Relaxed surfaces of Y4Pt9Al24 (C2/m)

Miller indices refer to the conventional cell with roughly a = 7.5 Å, b = 12.9 Å, c = 13.8 Å, beta = 111.1°. A slab's termination, or an adsorbate's site, needn't be the most stable one. Unless it was free, the lattice is the bulk crystal's, which may come from another functional.

A (001) slab (24 Al, 9 Pt and 4 Y atoms), relaxed in r2SCAN:
37
Lattice="7.4901 0 0 -3.7346 6.4926 0 0 0 26.671" pbc="T T F"
Al 6.241 2.164 7.815
Al -1.236 6.489 7.815
Al 2.501 4.323 8.012
Pt 4.967 0.038 8.673
Pt 1.225 2.118 8.672
Pt -2.444 4.324 8.673
Al 3.746 6.476 8.943
Al 3.742 2.173 8.951
Al 0.018 4.327 8.951
Y 2.469 0.004 10.932
Y -1.227 2.143 10.932
Al 1.742 3.012 10.93
Al 4.042 4.341 10.949
Al 1.748 5.668 10.949
Al 3.737 2.176 12.622
Al 0.022 4.324 12.622
Al 3.744 6.473 12.738
Pt 4.927 0.03 13.336
Pt 1.248 2.158 13.336
Pt -2.431 4.286 13.336
Al 2.508 4.337 13.933
Al 6.25 2.141 14.049
Al -1.26 6.485 14.049
Al 0.754 1.304 15.741
Y 3.724 2.174 15.739
Y 0.028 4.312 15.739
Al 4.505 5.141 15.722
Al 2.211 6.468 15.722
Al 6.245 2.143 17.72
Al 2.506 4.333 17.728
Al -1.256 6.482 17.72
Pt 1.271 2.198 17.999
Pt 5.02 4.279 17.998
Pt 1.206 6.485 17.998
Al 3.752 6.486 18.659
Al 3.745 2.153 18.856
Al -0.001 4.32 18.856

A (010) slab (48 Al, 18 Pt and 8 Y atoms), relaxed in r2SCAN:
74
Lattice="7.5005 0 0 -2.5139 12.8845 0 0 0 26.2332" pbc="T T F"
Al -0.008 5.794 7.616
Al 4.994 7.091 7.616
Al 0.027 2.118 7.737
Y 4.952 3.956 7.717
Y 0.035 8.928 7.717
Al 4.96 10.766 7.737
Al 4.978 0.797 7.814
Pt 2.493 6.442 7.79
Al 0.008 12.088 7.814
Pt 2.525 1.683 7.872
Pt 2.462 11.201 7.872
Al 1.98 4.064 8.332
Al 3.007 8.82 8.332
Al -0.266 4.091 9.794
Al 5.252 8.793 9.794
Al 1.23 0.752 9.919
Al 3.716 2.214 9.919
Al 3.774 5.872 9.853
Pt -1.257 6.442 9.923
Al 1.213 7.013 9.853
Al 1.27 10.671 9.919
Al 3.757 12.133 9.919
Pt 6.206 1.798 9.951
Pt -1.219 11.086 9.951
Al 2.033 4.094 11.136
Al 2.954 8.79 11.136
Al 0.042 2.254 12.006
Y 5.009 3.997 12.015
Al 0.005 5.721 12.036
Al 4.982 7.163 12.036
Y -0.023 8.887 12.015
Al 4.945 10.631 12.006
Al 4.994 0.76 12.058
Pt 2.528 1.794 12.085
Pt 2.493 6.442 12.085
Pt 2.458 11.091 12.085
Al -0.007 12.124 12.058
Pt 6.279 1.794 14.148
Pt -1.257 6.442 14.148
Pt -1.292 11.091 14.148
Al 1.244 0.76 14.175
Al 3.792 2.254 14.227
Y 1.259 3.997 14.218
Al 3.755 5.721 14.198
Al 1.231 7.163 14.198
Y 3.728 8.887 14.218
Al 1.194 10.631 14.227
Al 3.743 12.124 14.175
Al 5.783 4.094 15.098
Al -0.796 8.79 15.098
Al 4.98 0.752 16.314
Pt 2.456 1.798 16.282
Al -0.034 2.214 16.315
Pt 2.493 6.442 16.31
Al 5.021 10.671 16.315
Pt 2.531 11.086 16.282
Al 0.006 12.133 16.314
Al 3.484 4.091 16.44
Al 0.023 5.872 16.38
Al 4.963 7.013 16.38
Al 1.502 8.793 16.44
Al 5.73 4.064 17.902
Al -0.744 8.82 17.902
Al 1.228 0.797 18.419
Pt 6.275 1.683 18.361
Pt -1.257 6.442 18.444
Pt -1.288 11.201 18.361
Al 3.758 12.088 18.419
Al 3.777 2.118 18.497
Y 1.202 3.956 18.517
Y 3.785 8.928 18.517
Al 1.21 10.766 18.497
Al 3.743 5.794 18.617
Al 1.244 7.091 18.617

A (20-1) slab (72 Al, 27 Pt and 12 Y atoms), relaxed in r2SCAN:
111
Lattice="12.9672 0 0 -6.4836 12.9437 0 0 0 26.135" pbc="T T F"
Al -4.319 10.479 7.805
Al 4.319 10.479 7.805
Al 0 10.567 7.915
Al 0 6.293 8.185
Al 4.295 6.899 8.155
Al 8.673 6.899 8.155
Al 6.484 8.601 8.243
Y 4.338 3.647 8.495
Y 8.629 3.647 8.495
Al 4.351 0.49 8.788
Al 8.617 0.49 8.788
Al 0 0.556 8.901
Al -1.295 3.87 8.927
Al 1.295 3.87 8.927
Pt -2.205 10.962 8.892
Pt 2.205 10.962 8.892
Pt 6.484 10.994 8.925
Pt -2.253 6.184 9.339
Pt 2.253 6.184 9.339
Pt 6.484 6.298 9.305
Al -1.38 8.583 9.318
Al 1.38 8.583 9.318
Pt 6.484 1.685 9.691
Pt 2.239 1.713 9.775
Pt 10.728 1.713 9.775
Al -4.288 12.128 10.074
Al 0 12.116 10.139
Al 4.288 12.128 10.074
Y -4.317 8.896 10.418
Y 4.317 8.896 10.418
Al 6.484 4.036 10.532
Al 0 5.681 10.712
Al 4.329 5.716 10.665
Al 8.638 5.716 10.665
Al 0 2.306 10.927
Al 4.379 2.175 11.072
Al 8.588 2.175 11.072
Al -2.096 10.735 11.367
Al 2.096 10.735 11.367
Al 6.484 10.813 11.435
Al 6.484 7.107 11.747
Al -2.128 7.22 11.7
Al 2.128 7.22 11.7
Al 0 8.903 11.747
Y 2.164 4.069 12.082
Y 10.804 4.069 12.082
Al 2.148 0.9 12.349
Al 10.82 0.9 12.349
Al 6.484 0.88 12.395
Pt -4.274 11.288 12.57
Pt 4.274 11.288 12.57
Pt 0 11.273 12.688
Al 5.167 4.25 12.819
Al 7.8 4.25 12.819
Pt 0 6.651 13.068
Pt 4.25 6.651 13.068
Pt 8.717 6.651 13.068
Al 5.167 9.052 13.316
Al 7.8 9.052 13.316
Pt 0 2.029 13.447
Pt 4.274 2.014 13.565
Pt 8.694 2.014 13.565
Al 6.484 12.422 13.74
Al -2.148 12.402 13.786
Al 2.148 12.402 13.786
Y -2.164 9.233 14.054
Y 2.164 9.233 14.054
Al 0 4.399 14.388
Al -2.128 6.082 14.435
Al 2.128 6.082 14.435
Al 6.484 6.195 14.388
Al 6.484 2.488 14.7
Al 2.096 2.567 14.768
Al 10.871 2.567 14.768
Al -4.379 11.127 15.063
Al 4.379 11.127 15.063
Al 0 10.996 15.208
Al 0 7.621 15.423
Al 4.329 7.586 15.47
Al 8.638 7.586 15.47
Al 6.484 9.266 15.603
Y 4.317 4.405 15.717
Y 8.651 4.405 15.717
Al 0 1.185 15.996
Al 4.288 1.173 16.061
Al 8.679 1.173 16.061
Pt -2.239 11.589 16.36
Pt 2.239 11.589 16.36
Pt 6.484 11.617 16.444
Al -1.38 4.719 16.817
Al 1.38 4.719 16.817
Pt 6.484 7.004 16.83
Pt -2.253 7.118 16.796
Pt 2.253 7.118 16.796
Pt 2.205 2.34 17.243
Pt 6.484 2.308 17.21
Pt 10.762 2.34 17.243
Al -1.295 9.432 17.208
Al 1.295 9.432 17.208
Al 0 12.746 17.234
Al -4.351 12.812 17.347
Al 4.351 12.812 17.347
Y -4.338 9.655 17.64
Y 4.338 9.655 17.64
Al 6.484 4.701 17.892
Al 4.295 6.402 17.98
Al 8.673 6.402 17.98
Al 0 7.009 17.95
Al 0 2.735 18.22
Al 4.319 2.823 18.331
Al 8.649 2.823 18.331

A (13-1) slab (72 Al, 27 Pt and 12 Y atoms), relaxed in r2SCAN:
111
Lattice="12.9853 0 0 -2.1781 12.9455 0 0 0 26.1112" pbc="T T F"
Al 0.011 1.852 7.742
Al 8.638 2.156 7.799
Al 4.343 2.01 7.897
Al 8.561 5.696 8.127
Al 4.315 5.797 8.147
Al 10.751 4.078 8.224
Al -0.023 6.335 8.162
Y 4.313 8.926 8.499
Y 8.546 8.952 8.468
Al 4.32 12.067 8.79
Al 8.641 12.113 8.815
Pt 2.128 1.537 8.867
Pt 6.546 1.585 8.884
Pt 10.837 1.68 8.894
Al -1.374 8.685 8.942
Al 1.248 8.709 8.901
Al -0.012 11.997 8.886
Pt 2.179 6.373 9.339
Pt 6.492 6.399 9.257
Al 2.954 3.891 9.392
Al 5.734 3.921 9.385
Pt 10.729 6.304 9.376
Pt 6.485 10.913 9.679
Pt 2.217 10.845 9.777
Pt 10.716 10.866 9.779
Al 0.016 0.447 10.108
Al 4.335 0.426 10.11
Al 8.66 0.483 10.06
Y 0.014 3.772 10.251
Y 8.624 3.704 10.433
Al 6.444 8.571 10.549
Al 8.629 6.879 10.646
Al 4.315 6.801 10.665
Al -0.012 6.971 10.69
Al -0.025 10.245 10.914
Al 4.364 10.403 11.064
Al 8.588 10.402 11.065
Al 2.229 1.846 11.341
Al 6.431 1.792 11.351
Al 10.846 1.818 11.419
Al 2.172 5.353 11.69
Al 10.835 5.376 11.725
Al 6.464 5.485 11.706
Al 4.349 3.674 11.78
Y 2.173 8.512 12.061
Y 10.787 8.513 12.106
Al 10.848 11.677 12.335
Al 2.129 11.684 12.361
Al 6.473 11.691 12.367
Pt 0.067 1.287 12.556
Pt 8.62 1.296 12.552
Pt 4.334 1.296 12.674
Al 7.784 8.345 12.799
Al 5.135 8.329 12.852
Pt 0.045 5.931 13.005
Pt 4.288 5.925 13.106
Pt 8.659 5.928 13.056
Al 9.534 3.511 13.312
Al 12.183 3.527 13.259
Pt -0.001 10.56 13.437
Pt 4.265 10.569 13.555
Pt 8.698 10.56 13.559
Al 10.845 0.165 13.744
Al 2.204 0.172 13.75
Al 6.469 0.179 13.776
Y 6.531 3.343 14.005
Y 2.16 3.344 14.051
Al -0.016 8.182 14.331
Al 10.854 6.371 14.405
Al 2.16 6.503 14.422
Al 6.483 6.48 14.386
Al 6.472 10.039 14.693
Al 2.103 10.011 14.77
Al 10.887 10.064 14.76
Al -0.031 1.453 15.047
Al 8.729 1.454 15.046
Al 4.358 1.611 15.198
Al 4.344 4.885 15.421
Al 0.018 5.055 15.446
Al 8.689 4.977 15.466
Al 10.874 3.285 15.562
Y 8.694 8.152 15.678
Y 4.318 8.085 15.861
Al -0.002 11.43 16.001
Al 4.316 11.409 16.004
Al 8.658 11.373 16.051
Pt 2.116 1.011 16.334
Pt 6.601 0.99 16.332
Pt 10.832 0.943 16.432
Pt 6.588 5.552 16.736
Al 11.584 7.935 16.726
Al 1.378 7.965 16.719
Pt 2.153 5.484 16.772
Pt 10.826 5.457 16.854
Al 3.084 3.148 17.21
Al 5.706 3.171 17.17
Pt 6.481 10.176 17.217
Pt 2.204 10.319 17.244
Pt 10.771 10.271 17.227
Al 2.166 12.805 17.225
Al 6.498 12.689 17.296
Al 10.82 12.734 17.322
Y 0.02 2.93 17.612
Y 8.771 2.904 17.644
Al 4.356 5.521 17.949
Al 6.567 7.778 17.888
Al 0.017 6.059 17.964
Al 8.757 6.16 17.984
Al -0.01 9.846 18.214
Al 8.679 9.7 18.312
Al 4.321 10.004 18.369
